Relaxed structures from a DFT study of an adatom of N on the S face on free-standing monolayer MoSSe (Janus 2H)

They can include metastable forms and reference structures, such as a clean host or a free molecule. Learned potentials proposed many of the starting structures, and made any amorphous part.

A slab (Mo36NS36Se36, charge +2, net moment 1 μB), relaxed in r2SCAN+rVV10:
109
Lattice="19.4219 0 0 -9.7109 16.8198 0 0 0 19" pbc="T T F"
Se 3.226 1.862 7.521
Se 6.469 1.871 7.475
Se 9.711 1.872 7.462
Se 12.953 1.872 7.486
Se 16.191 1.865 7.526
Se -1.618 4.662 7.507
Se 1.62 4.663 7.502
Se 4.856 4.665 7.475
Se 8.092 4.671 7.457
Se 11.329 4.671 7.459
Se 14.566 4.666 7.482
Se -3.238 7.471 7.468
Se 0.002 7.469 7.475
Se 3.24 7.471 7.469
Se 6.477 7.474 7.463
Se 9.711 7.475 7.46
Se 12.947 7.474 7.461
Se -4.859 10.279 7.468
Se -1.618 10.278 7.464
Se 1.624 10.279 7.467
Se 4.861 10.277 7.473
Se 8.098 10.281 7.487
Se 11.324 10.281 7.482
Se -6.482 13.086 7.507
Se -3.241 13.086 7.474
Se 0.004 13.086 7.467
Se 3.252 13.09 7.488
Se 6.487 13.082 7.523
Se 9.711 13.088 7.527
Se -4.862 15.89 7.502
Se -1.621 15.889 7.468
Se 1.62 15.89 7.473
Se 4.863 15.895 7.523
Se -0.001 1.832 7.621
Se -8.124 15.902 7.621
Se 8.099 15.888 7.627
Mo 3.276 0.009 9.237
Mo 6.485 0.006 9.173
Mo 9.708 0.005 9.16
Mo 12.926 0.008 9.185
Mo 1.646 2.831 9.237
Mo 4.867 2.809 9.185
Mo 8.095 2.807 9.156
Mo 11.323 2.809 9.161
Mo 14.556 2.813 9.198
Mo 17.779 2.822 9.241
Mo 0.001 5.615 9.187
Mo 3.248 5.612 9.174
Mo 6.479 5.606 9.157
Mo 9.71 5.605 9.151
Mo 12.941 5.609 9.159
Mo 16.175 5.615 9.176
Mo -1.619 8.411 9.159
Mo 1.623 8.41 9.161
Mo 4.859 8.404 9.16
Mo 8.095 8.401 9.162
Mo 11.328 8.401 9.159
Mo 14.564 8.408 9.157
Mo -3.236 11.211 9.159
Mo 0.002 11.214 9.156
Mo 3.24 11.21 9.167
Mo 6.47 11.189 9.186
Mo 9.715 11.198 9.199
Mo 12.951 11.199 9.177
Mo -4.847 14.012 9.187
Mo -1.615 14.019 9.16
Mo 1.618 14.02 9.166
Mo 4.858 14.017 9.205
Mo 11.334 13.985 9.242
Mo 16.136 0.045 9.261
Mo 8.108 13.95 9.262
Mo 9.69 16.807 9.388
S 6.497 1.878 10.696
S 9.707 1.875 10.683
S 12.917 1.883 10.706
S -1.636 4.719 10.723
S 1.64 4.72 10.721
S 4.875 4.686 10.696
S 8.098 4.675 10.679
S 11.321 4.678 10.681
S 14.545 4.696 10.7
S -3.241 7.489 10.688
S 0.001 7.493 10.692
S 3.243 7.483 10.689
S 6.478 7.468 10.683
S 9.713 7.463 10.682
S 12.946 7.473 10.682
S 8.09 10.244 10.707
S 11.341 10.247 10.701
S -4.845 10.267 10.688
S -1.615 10.28 10.681
S 1.617 10.279 10.684
S 4.844 10.257 10.696
S -6.441 13.043 10.724
S 6.439 13.021 10.733
S -3.22 13.073 10.692
S 0 13.08 10.684
S 3.222 13.073 10.701
S -4.803 15.879 10.721
S -1.608 15.886 10.688
S 1.594 15.885 10.695
S 4.786 15.885 10.733
S 3.282 1.894 10.753
S 16.144 1.92 10.77
S 0.006 2.014 10.765
S 9.736 13.02 10.771
S -7.963 15.817 10.765
S 7.965 15.812 10.775
N 9.192 16.521 11.543

A slab (Mo36NS36Se36, charge +2, net moment 1 μB), relaxed in r2SCAN+rVV10:
109
Lattice="19.4219 0 0 -9.7109 16.8198 0 0 0 19" pbc="T T F"
Se 3.257 1.88 7.537
Se 6.495 1.873 7.512
Se 9.729 1.875 7.506
Se 12.965 1.882 7.53
Se 4.871 4.687 7.512
Se 8.116 4.685 7.504
Se 11.351 4.684 7.527
Se 3.234 7.475 7.519
Se 6.489 7.487 7.506
Se 9.733 7.488 7.527
Se 1.601 10.265 7.523
Se 4.853 10.273 7.507
Se 8.113 10.287 7.53
Se -0.02 13.072 7.523
Se 3.222 13.073 7.506
Se 6.468 13.07 7.519
Se -1.62 15.881 7.519
Se 1.613 15.884 7.507
Se 4.843 15.885 7.518
Se 16.208 1.879 7.577
Se -1.619 4.627 7.613
Se 1.618 4.668 7.561
Se 14.582 4.674 7.568
Se -0.014 7.449 7.562
Se -3.24 7.459 7.575
Se 12.959 7.481 7.557
Se -4.871 10.284 7.576
Se -1.639 10.266 7.554
Se 11.339 10.291 7.568
Se -6.512 13.103 7.614
Se -3.266 13.082 7.563
Se 9.732 13.096 7.577
Se -4.858 15.886 7.561
Se 8.097 15.887 7.591
Se 0.005 1.843 7.653
Se -8.112 15.902 7.653
Mo 6.494 0.015 9.221
Mo 9.714 0.005 9.202
Mo 12.934 -0.001 9.209
Mo 4.896 2.826 9.215
Mo 8.113 2.815 9.198
Mo 11.335 2.809 9.212
Mo 3.26 5.615 9.221
Mo 6.495 5.618 9.198
Mo 9.723 5.613 9.211
Mo 12.951 5.607 9.245
Mo 1.621 8.403 9.224
Mo 4.862 8.409 9.202
Mo 8.1 8.411 9.212
Mo 11.332 8.411 9.245
Mo -0.006 11.209 9.224
Mo 3.231 11.205 9.201
Mo 6.467 11.2 9.209
Mo -1.623 14.021 9.224
Mo 1.609 14.014 9.201
Mo 4.837 14.005 9.203
Mo 8.065 13.982 9.243
Mo 6.431 16.812 9.243
Mo 3.277 0.069 9.276
Mo 1.698 2.802 9.276
Mo 14.565 2.8 9.257
Mo 17.791 2.767 9.332
Mo 0.014 5.587 9.273
Mo 16.184 5.597 9.282
Mo -1.621 8.402 9.256
Mo 14.564 8.408 9.263
Mo -3.245 11.214 9.256
Mo 9.708 11.212 9.258
Mo 12.94 11.216 9.282
Mo -4.864 14.037 9.274
Mo 11.292 14.022 9.333
Mo 9.694 16.809 9.351
S 6.518 1.892 10.735
S 9.717 1.873 10.728
S 12.925 1.859 10.748
S 4.898 4.697 10.735
S 8.106 4.679 10.726
S 11.322 4.669 10.748
S 3.256 7.485 10.74
S 6.482 7.478 10.728
S 9.705 7.469 10.748
S 1.622 10.278 10.739
S 4.847 10.27 10.728
S 8.073 10.263 10.748
S 6.431 13.048 10.743
S 0.002 13.085 10.739
S 3.221 13.072 10.725
S -1.6 15.896 10.74
S 1.608 15.881 10.728
S 4.805 15.864 10.743
S 16.141 1.841 10.805
S 3.342 1.929 10.795
S -1.613 4.666 10.807
S 1.67 4.698 10.775
S 14.548 4.667 10.787
S -3.238 7.478 10.79
S 0.014 7.478 10.771
S 12.941 7.47 10.776
S -4.853 10.276 10.79
S -1.612 10.282 10.767
S 11.317 10.264 10.787
S -6.476 13.089 10.807
S -3.227 13.092 10.771
S 9.665 13.057 10.806
S 7.95 15.803 10.751
S -4.807 15.916 10.776
S 0.185 1.884 10.897
S -7.986 16.037 10.897
N 0.444 0.255 11.496

A slab (Mo36NS36Se36, charge +2, net moment 1 μB), relaxed in r2SCAN+rVV10:
109
Lattice="19.4219 0 0 -9.7109 16.8198 0 0 0 19" pbc="T T F"
Se 0.006 1.87 7.134
Se 3.237 1.868 7.129
Se 6.474 1.869 7.121
Se 9.711 1.87 7.121
Se 12.948 1.868 7.129
Se 16.179 1.87 7.134
Se -1.618 4.664 7.133
Se 1.621 4.671 7.126
Se 4.857 4.671 7.121
Se 8.093 4.671 7.119
Se 11.328 4.671 7.121
Se 14.564 4.671 7.126
Se -3.237 7.472 7.127
Se 0.001 7.472 7.127
Se 3.238 7.474 7.123
Se 6.475 7.474 7.121
Se 9.71 7.474 7.121
Se 12.947 7.474 7.123
Se -4.858 10.279 7.127
Se -1.618 10.278 7.128
Se 1.621 10.279 7.127
Se 4.857 10.276 7.126
Se 8.093 10.278 7.129
Se 11.328 10.276 7.126
Se -6.48 13.085 7.133
Se -3.239 13.083 7.127
Se 0.002 13.083 7.127
Se 3.243 13.085 7.132
Se 6.475 13.075 7.134
Se 9.71 13.075 7.134
Se -8.088 15.889 7.134
Se -4.855 15.887 7.126
Se -1.618 15.886 7.123
Se 1.618 15.887 7.126
Se 4.851 15.889 7.134
Se 8.093 15.885 7.21
Mo 0.051 0.028 8.848
Mo 3.245 0.001 8.826
Mo 6.476 0.003 8.816
Mo 9.709 0.003 8.816
Mo 12.94 0.001 8.826
Mo 16.134 0.029 8.848
Mo 1.624 2.809 8.826
Mo 4.859 2.804 8.817
Mo 8.092 2.804 8.813
Mo 11.326 2.804 8.817
Mo 14.561 2.809 8.826
Mo 17.804 2.794 8.829
Mo 0.003 5.603 8.82
Mo 3.241 5.606 8.816
Mo 6.475 5.605 8.813
Mo 9.71 5.605 8.813
Mo 12.944 5.606 8.816
Mo 16.182 5.603 8.82
Mo -1.618 8.407 8.819
Mo 1.621 8.408 8.818
Mo 4.858 8.406 8.816
Mo 8.092 8.405 8.817
Mo 11.327 8.406 8.816
Mo 14.564 8.408 8.818
Mo -3.239 11.214 8.819
Mo 0.002 11.214 8.819
Mo 3.241 11.212 8.82
Mo 6.471 11.205 8.826
Mo 9.714 11.204 8.826
Mo 12.944 11.212 8.82
Mo -4.856 14.02 8.82
Mo -1.618 14.019 8.818
Mo 1.62 14.02 8.82
Mo 4.862 14.02 8.829
Mo 8.093 13.957 8.848
Mo 11.323 14.02 8.829
S 3.248 1.874 10.344
S 6.477 1.871 10.334
S 9.708 1.871 10.334
S 12.937 1.874 10.344
S -1.618 4.671 10.341
S 1.626 4.679 10.34
S 4.86 4.673 10.334
S 8.092 4.671 10.331
S 11.325 4.673 10.334
S 14.559 4.679 10.341
S -3.239 7.473 10.335
S 0.002 7.473 10.335
S 3.24 7.473 10.334
S 6.475 7.471 10.334
S 9.71 7.47 10.334
S 12.945 7.473 10.334
S -4.858 10.278 10.335
S -1.618 10.278 10.334
S 1.621 10.277 10.335
S 4.852 10.268 10.34
S 8.092 10.266 10.344
S 11.333 10.268 10.341
S -6.474 13.082 10.341
S -3.237 13.084 10.335
S 0.001 13.084 10.335
S 3.238 13.082 10.341
S -4.845 15.887 10.34
S -1.618 15.888 10.334
S 1.608 15.887 10.34
S 8.092 15.884 10.31
S 0.014 1.895 10.36
S 16.171 1.895 10.36
S 6.458 13.056 10.36
S 9.727 13.056 10.36
S -8.062 15.884 10.36
S 4.826 15.883 10.36
N 8.09 15.881 11.881

A slab (Mo36NS36Se36, charge +2, net moment 3 μB), relaxed in r2SCAN+rVV10:
109
Lattice="19.4219 0 0 -9.7109 16.8198 0 0 0 19" pbc="T T F"
Se 3.23 1.864 7.537
Se 6.475 1.872 7.5
Se 9.721 1.874 7.497
Se 12.966 1.873 7.528
Se 1.616 4.665 7.525
Se 4.859 4.671 7.5
Se 8.101 4.677 7.494
Se 11.339 4.674 7.507
Se 14.575 4.663 7.534
Se -3.238 7.467 7.519
Se -0.002 7.467 7.512
Se 3.241 7.474 7.497
Se 6.484 7.48 7.498
Se 9.718 7.482 7.507
Se 12.95 7.476 7.516
Se -4.863 10.281 7.519
Se -1.621 10.276 7.506
Se 1.622 10.278 7.499
Se 4.865 10.282 7.504
Se 8.105 10.292 7.529
Se 11.326 10.29 7.534
Se -3.244 13.084 7.512
Se 0.002 13.084 7.498
Se 3.252 13.09 7.517
Se -4.862 15.886 7.525
Se -1.617 15.888 7.496
Se 1.627 15.89 7.504
Se -0.003 1.83 7.645
Se 16.199 1.853 7.585
Se -1.617 4.65 7.554
Se -6.492 13.093 7.553
Se 6.493 13.094 7.561
Se 9.704 13.102 7.585
Se -8.127 15.901 7.645
Se 4.876 15.895 7.561
Se 8.122 15.902 7.722
Mo 6.487 0.004 9.197
Mo 9.712 0.005 9.19
Mo 12.929 0.003 9.22
Mo 4.87 2.811 9.204
Mo 8.098 2.808 9.187
Mo 11.329 2.807 9.202
Mo 14.564 2.808 9.245
Mo -3.238 5.61 9.227
Mo 0.007 5.614 9.222
Mo 3.247 5.614 9.198
Mo 6.481 5.608 9.187
Mo 9.715 5.608 9.194
Mo 12.947 5.608 9.211
Mo -4.853 8.41 9.21
Mo -1.617 8.411 9.204
Mo 1.624 8.409 9.193
Mo 4.861 8.407 9.19
Mo 8.096 8.407 9.203
Mo 11.331 8.408 9.211
Mo -6.47 11.21 9.227
Mo -3.235 11.213 9.203
Mo 0.004 11.215 9.191
Mo 3.237 11.21 9.196
Mo 6.468 11.195 9.221
Mo 9.715 11.208 9.246
Mo -4.845 14.018 9.221
Mo -1.616 14.02 9.192
Mo 1.617 14.018 9.196
Mo 4.849 14.012 9.239
Mo 3.277 0.01 9.252
Mo 16.135 0.015 9.316
Mo -1.625 2.815 9.289
Mo 1.648 2.832 9.253
Mo -8.085 14.004 9.289
Mo 8.081 13.965 9.317
Mo 0.018 0.009 9.434
S 6.493 1.876 10.714
S 9.707 1.871 10.71
S 12.923 1.874 10.742
S 1.645 4.714 10.744
S 4.872 4.684 10.714
S 8.096 4.673 10.707
S 11.323 4.674 10.72
S 14.556 4.689 10.746
S -3.234 7.487 10.731
S 0.008 7.49 10.723
S 3.245 7.481 10.711
S 6.475 7.47 10.711
S 9.71 7.468 10.72
S 12.949 7.475 10.727
S -4.843 10.275 10.731
S -1.611 10.283 10.716
S 1.619 10.278 10.71
S 4.841 10.259 10.722
S 8.085 10.254 10.742
S 11.34 10.26 10.746
S -3.219 13.081 10.723
S 0 13.082 10.71
S 3.215 13.069 10.728
S -4.805 15.886 10.744
S -1.609 15.889 10.711
S 1.594 15.882 10.721
S 3.281 1.894 10.76
S 16.161 1.901 10.806
S 0.043 2 10.806
S -1.618 4.712 10.765
S 6.416 13.014 10.779
S 9.728 13.044 10.806
S -6.439 13.062 10.765
S -7.955 15.856 10.806
S 4.768 15.868 10.779
S 7.758 15.692 11.054
N 9.086 16.457 11.506

A slab (Mo36NS36Se36, net moment 1 μB), relaxed in r2SCAN+rVV10:
109
Lattice="19.4219 0 0 -9.7109 16.8198 0 0 0 19" pbc="T T F"
Se 6.492 1.857 7.601
Se 9.718 1.861 7.585
Se 12.948 1.864 7.601
Se 4.874 4.683 7.593
Se 8.115 4.678 7.579
Se 11.353 4.679 7.598
Se 14.593 4.674 7.649
Se 3.237 7.496 7.601
Se 6.491 7.492 7.579
Se 9.736 7.489 7.595
Se 12.969 7.48 7.631
Se -1.634 10.258 7.649
Se 1.597 10.266 7.616
Se 4.853 10.288 7.586
Se 8.11 10.295 7.599
Se 11.345 10.293 7.631
Se -3.262 13.078 7.649
Se -0.025 13.067 7.617
Se 3.218 13.072 7.595
Se 6.471 13.084 7.602
Se 9.726 13.104 7.649
Se -1.64 15.872 7.615
Se 1.601 15.872 7.595
Se 4.839 15.875 7.606
Se 3.262 1.863 7.659
Se 16.193 1.865 7.677
Se -1.604 4.605 7.736
Se 1.626 4.696 7.659
Se -3.226 7.45 7.67
Se -0.015 7.438 7.674
Se -4.857 10.277 7.653
Se -6.49 13.104 7.669
Se -8.143 15.931 7.736
Se -4.895 15.89 7.674
Se 8.095 15.893 7.678
Se 0.045 1.894 7.844
Mo 6.479 0.004 9.318
Mo 4.916 2.82 9.303
Mo 8.114 2.808 9.276
Mo 11.324 2.8 9.283
Mo 14.528 2.791 9.327
Mo 3.282 5.65 9.303
Mo 6.503 5.623 9.27
Mo 9.725 5.612 9.278
Mo 12.95 5.606 9.315
Mo -4.852 8.405 9.343
Mo 1.625 8.411 9.319
Mo 4.871 8.425 9.277
Mo 8.105 8.418 9.279
Mo 11.337 8.414 9.309
Mo -6.476 11.218 9.342
Mo -3.24 11.21 9.342
Mo -0.007 11.206 9.318
Mo 3.229 11.207 9.288
Mo 6.469 11.21 9.283
Mo 9.712 11.215 9.315
Mo -1.627 14.013 9.318
Mo 1.603 14.007 9.291
Mo 4.832 14.001 9.29
Mo 8.064 13.989 9.328
Mo -0.009 16.815 9.287
Mo 3.211 16.807 9.29
Mo 6.419 16.788 9.338
Mo 3.236 0.025 9.396
Mo 1.778 2.895 9.412
Mo 0.022 5.591 9.396
Mo 16.188 5.594 9.375
Mo -1.62 8.402 9.356
Mo -4.863 14.018 9.356
Mo 11.321 14.025 9.375
Mo 17.738 2.715 9.452
Mo 9.603 16.807 9.453
S 6.526 1.885 10.823
S 9.714 1.868 10.806
S 12.902 1.85 10.824
S 4.916 4.706 10.812
S 8.112 4.681 10.796
S 11.32 4.666 10.814
S 3.278 7.512 10.824
S 6.492 7.487 10.796
S 9.709 7.474 10.81
S 12.937 7.47 10.845
S 1.626 10.283 10.832
S 4.857 10.28 10.806
S 8.083 10.273 10.814
S 11.32 10.271 10.845
S -0.001 13.081 10.832
S 3.219 13.069 10.813
S 6.436 13.052 10.824
S -1.611 15.889 10.832
S 1.598 15.876 10.813
S 4.795 15.85 10.833
N -0.682 1.477 10.879
S 16.047 1.819 10.892
S 3.389 1.904 10.89
S -1.622 4.639 10.92
S 14.539 4.66 10.86
S 1.726 4.785 10.891
S -3.242 7.474 10.883
S 0.017 7.491 10.877
S -4.859 10.276 10.865
S -1.614 10.283 10.862
S -6.477 13.077 10.883
S -3.23 13.082 10.862
S 9.688 13.063 10.861
S 7.981 15.791 10.892
S -8.122 15.897 10.92
S -4.833 15.891 10.876
S 0.619 2.22 11.421

A slab (Mo36NS36Se36, net moment 1 μB), relaxed in r2SCAN+rVV10:
109
Lattice="19.4219 0 0 -9.7109 16.8198 0 0 0 19" pbc="T T F"
Se 0.002 1.886 7.135
Se 16.182 1.875 7.148
Se 6.459 13.071 7.135
Se 9.725 13.072 7.139
Se -8.077 15.879 7.139
Se 4.848 15.885 7.149
Se 3.237 1.87 7.15
Se 6.475 1.868 7.151
Se 9.712 1.868 7.153
Se 12.95 1.868 7.156
Se -1.619 4.674 7.155
Se 1.62 4.676 7.152
Se 4.856 4.672 7.151
Se 8.093 4.672 7.152
Se 11.33 4.671 7.153
Se 14.566 4.674 7.154
Se -3.236 7.476 7.155
Se 0 7.476 7.154
Se 3.236 7.475 7.153
Se 6.474 7.474 7.151
Se 9.712 7.474 7.151
Se 12.95 7.474 7.154
Se -4.854 10.278 7.154
Se -1.618 10.278 7.155
Se 1.617 10.278 7.154
Se 4.853 10.275 7.152
Se 8.092 10.278 7.15
Se 11.334 10.274 7.151
Se -6.472 13.081 7.154
Se -3.236 13.081 7.154
Se 0 13.081 7.155
Se 3.235 13.082 7.155
Se -4.85 15.884 7.151
Se -1.617 15.884 7.154
Se 1.616 15.884 7.154
Se 8.088 15.888 7.178
Mo 0.027 0.03 8.823
Mo 6.476 0 8.843
Mo 9.711 0 8.845
Mo 16.16 0.016 8.848
Mo -1.614 2.8 8.841
Mo 1.616 2.806 8.84
Mo 4.856 2.804 8.841
Mo 8.093 2.803 8.843
Mo 11.33 2.803 8.844
Mo 14.569 2.807 8.845
Mo -3.238 5.607 8.846
Mo 0.002 5.608 8.844
Mo 3.238 5.607 8.843
Mo 6.474 5.606 8.842
Mo 9.711 5.606 8.843
Mo 12.948 5.606 8.845
Mo -4.855 8.41 8.845
Mo -1.618 8.409 8.846
Mo 1.619 8.41 8.844
Mo 4.856 8.408 8.843
Mo 8.092 8.409 8.841
Mo 11.33 8.408 8.843
Mo -6.473 11.211 8.844
Mo -3.237 11.213 8.846
Mo 0.001 11.213 8.846
Mo 3.237 11.211 8.844
Mo 6.47 11.214 8.84
Mo 9.715 11.211 8.838
Mo -8.094 14.017 8.842
Mo -4.853 14.017 8.844
Mo -1.618 14.016 8.845
Mo 1.617 14.017 8.846
Mo 4.86 14.015 8.842
Mo 8.081 13.976 8.822
Mo -6.47 16.817 8.837
Mo 3.235 16.815 8.845
S 8.118 15.869 10.34
S 0.002 1.87 10.369
S 3.237 1.868 10.361
S 6.474 1.869 10.365
S 9.71 1.869 10.367
S 12.948 1.869 10.367
S 16.185 1.878 10.369
S -1.617 4.669 10.365
S 1.62 4.672 10.365
S 4.856 4.671 10.365
S 8.092 4.672 10.365
S 11.329 4.672 10.367
S 14.566 4.675 10.369
S -3.236 7.475 10.369
S 0.001 7.475 10.368
S 3.238 7.475 10.366
S 6.475 7.475 10.365
S 9.71 7.475 10.365
S 12.948 7.475 10.368
S -4.855 10.279 10.369
S -1.618 10.278 10.369
S 1.619 10.278 10.368
S 4.856 10.277 10.365
S 8.093 10.278 10.361
S 11.33 10.277 10.365
S -6.475 13.083 10.365
S -3.237 13.082 10.369
S 0 13.081 10.369
S 3.24 13.082 10.365
S 6.474 13.079 10.369
S 9.709 13.076 10.361
S -8.088 15.891 10.361
S -4.854 15.886 10.365
S -1.619 15.886 10.368
S 1.615 15.885 10.369
S 4.848 15.881 10.369
N 7.988 15.944 11.865

A slab (Mo36NS36Se36, net moment 1 μB), relaxed in r2SCAN+rVV10:
109
Lattice="19.4219 0 0 -9.7109 16.8198 0 0 0 19" pbc="T T F"
Se 3.242 1.872 7.635
Se 6.488 1.873 7.605
Se 9.73 1.875 7.617
Se 1.615 4.681 7.635
Se 4.866 4.682 7.606
Se 8.111 4.683 7.613
Se 11.349 4.678 7.643
Se -0.014 7.463 7.637
Se 3.235 7.481 7.61
Se 6.49 7.489 7.618
Se 9.725 7.489 7.643
Se -1.635 10.268 7.635
Se 1.608 10.273 7.617
Se 4.857 10.281 7.625
Se -3.254 13.074 7.636
Se -0.01 13.074 7.616
Se 3.235 13.08 7.637
Se -4.848 15.876 7.632
Se -1.614 15.88 7.608
Se 1.621 15.884 7.623
Se 16.203 1.833 7.747
Se 0.002 1.853 7.735
Se 12.975 1.873 7.666
Se -1.623 4.633 7.7
Se 14.58 4.658 7.681
Se -3.244 7.459 7.662
Se 12.951 7.477 7.662
Se -4.872 10.28 7.662
Se 8.11 10.3 7.668
Se 11.324 10.297 7.681
Se -6.509 13.096 7.699
Se 6.478 13.09 7.694
Se 9.688 13.116 7.75
Se -8.103 15.893 7.734
Se 4.863 15.883 7.691
Se 8.127 15.905 7.938
Mo 3.294 0.011 9.347
Mo 6.494 0.004 9.303
Mo 9.707 -0.001 9.304
Mo 1.657 2.844 9.349
Mo 4.88 2.816 9.302
Mo 8.104 2.808 9.299
Mo 11.33 2.805 9.33
Mo 0.009 5.613 9.346
Mo 3.251 5.62 9.304
Mo 6.484 5.613 9.3
Mo 9.717 5.61 9.322
Mo -1.62 8.408 9.336
Mo 1.616 8.408 9.31
Mo 4.853 8.405 9.305
Mo 8.095 8.409 9.332
Mo -3.238 11.212 9.335
Mo -0.008 11.208 9.312
Mo 3.221 11.2 9.314
Mo 6.45 11.189 9.348
Mo -4.843 14.02 9.344
Mo -1.621 14.014 9.309
Mo 1.599 14.009 9.313
Mo 3.204 16.811 9.346
Mo -1.604 2.799 9.434
Mo 14.568 2.805 9.389
Mo -3.236 5.607 9.372
Mo 12.951 5.607 9.352
Mo -4.854 8.41 9.352
Mo 11.332 8.412 9.353
Mo -6.472 11.213 9.372
Mo 9.714 11.213 9.391
Mo -8.087 14.03 9.434
Mo 4.819 13.995 9.365
Mo 0.125 0.069 9.534
Mo 8.02 13.949 9.476
Mo 6.378 16.792 9.473
S 6.494 1.878 10.822
S 9.702 1.866 10.832
S 4.874 4.684 10.823
S 8.093 4.671 10.828
S 3.241 7.479 10.83
S 6.468 7.468 10.834
S 4.823 10.247 10.846
S 1.607 10.27 10.836
S -0.013 13.075 10.835
S -1.612 15.886 10.828
S 1.575 15.873 10.844
S 3.295 1.901 10.853
S 12.918 1.866 10.875
S 16.167 1.877 10.946
S 0.1 1.999 10.944
S -1.604 4.704 10.904
S 1.658 4.715 10.857
S 11.32 4.671 10.857
S 14.558 4.685 10.895
S -3.23 7.487 10.877
S 0.01 7.488 10.855
S 9.705 7.467 10.858
S 12.949 7.475 10.875
S -4.841 10.278 10.877
S -1.613 10.281 10.851
S 8.076 10.254 10.877
S 11.337 10.265 10.896
S 6.372 12.982 10.923
S -6.437 13.078 10.904
S -3.22 13.084 10.853
S 3.187 13.053 10.854
S 9.711 13.063 10.948
S 4.718 15.847 10.921
S -7.924 15.906 10.942
S -4.796 15.897 10.855
S 7.581 15.597 11.295
N 8.968 16.375 11.395

A slab (Mo36NS36Se36, charge +1), relaxed in r2SCAN+rVV10:
109
Lattice="19.4219 0 0 -9.7109 16.8198 0 0 0 19" pbc="T T F"
Se 6.486 1.864 7.713
Se 9.727 1.865 7.706
Se 12.98 1.872 7.749
Se 4.868 4.671 7.705
Se 8.111 4.667 7.684
Se 11.352 4.664 7.706
Se -3.228 7.446 7.745
Se -0.012 7.458 7.749
Se 3.237 7.488 7.69
Se 6.485 7.474 7.666
Se 9.73 7.469 7.675
Se 12.965 7.462 7.706
Se -4.852 10.274 7.709
Se -1.628 10.27 7.717
Se 1.604 10.275 7.696
Se 4.847 10.279 7.665
Se 8.102 10.276 7.667
Se 11.343 10.275 7.688
Se -6.478 13.092 7.725
Se -3.252 13.09 7.719
Se -0.013 13.084 7.706
Se 3.225 13.086 7.695
Se 6.455 13.073 7.685
Se 9.722 13.084 7.707
Se -1.631 15.887 7.716
Se 1.618 15.89 7.716
Se 4.848 15.894 7.746
Se 3.248 1.875 7.763
Se 14.591 4.65 7.766
Se 1.622 4.703 7.767
Se -8.125 15.91 7.793
Se -4.891 15.905 7.76
Se 8.067 15.88 7.794
Se 16.249 1.873 7.89
Se -1.596 4.598 7.875
Se 0.04 1.883 8.008
Mo 6.477 0.006 9.419
Mo 9.707 -0.001 9.403
Mo 4.898 2.813 9.419
Mo 8.11 2.807 9.391
Mo 11.331 2.803 9.409
Mo 6.498 5.617 9.374
Mo 9.722 5.608 9.378
Mo 12.948 5.607 9.417
Mo 3.279 5.652 9.409
Mo -4.857 8.411 9.409
Mo -1.621 8.417 9.429
Mo 1.626 8.42 9.402
Mo 4.87 8.421 9.363
Mo 8.103 8.407 9.357
Mo 11.334 8.406 9.379
Mo -3.242 11.215 9.405
Mo -0.004 11.214 9.397
Mo 3.234 11.208 9.375
Mo 6.467 11.193 9.36
Mo 9.714 11.197 9.375
Mo 12.947 11.207 9.397
Mo 8.064 13.95 9.406
Mo -4.863 14.015 9.424
Mo -1.625 14.017 9.405
Mo 1.609 14.012 9.396
Mo 4.841 13.997 9.401
Mo 11.328 13.999 9.432
Mo 3.222 16.812 9.43
Mo 3.226 0.021 9.482
Mo 14.55 2.806 9.492
Mo 1.761 2.914 9.527
Mo 0.013 5.639 9.49
Mo 16.169 5.616 9.481
Mo 6.427 16.775 9.499
Mo 9.65 16.723 9.559
Mo -1.622 2.812 9.693
S 6.516 1.88 10.935
S 9.71 1.871 10.925
S 4.91 4.705 10.921
S 8.109 4.685 10.903
S 11.316 4.679 10.924
S 3.278 7.525 10.916
S 6.492 7.489 10.887
S 9.71 7.478 10.894
S 12.935 7.486 10.924
S -4.863 10.281 10.927
S -1.62 10.296 10.933
S 1.626 10.291 10.915
S 4.859 10.274 10.892
S 8.089 10.262 10.886
S 11.323 10.265 10.907
S 6.445 13.016 10.915
S 9.702 13.03 10.927
S -6.473 13.057 10.942
S -3.237 13.079 10.935
S -0.004 13.079 10.923
S 3.223 13.06 10.914
S -1.616 15.883 10.933
S 1.595 15.871 10.934
N -0.571 1.206 11.007
S 3.343 1.89 11.002
S 12.905 1.859 10.967
S 14.526 4.697 10.99
S 1.719 4.826 11.006
S -3.253 7.514 10.963
S 0.013 7.531 10.966
S 7.981 15.704 10.997
S -8.086 15.838 11
S 4.795 15.833 10.972
S -4.84 15.88 10.959
S 16.084 1.84 11.067
S -1.666 4.787 11.066
S 0.265 2.511 11.335
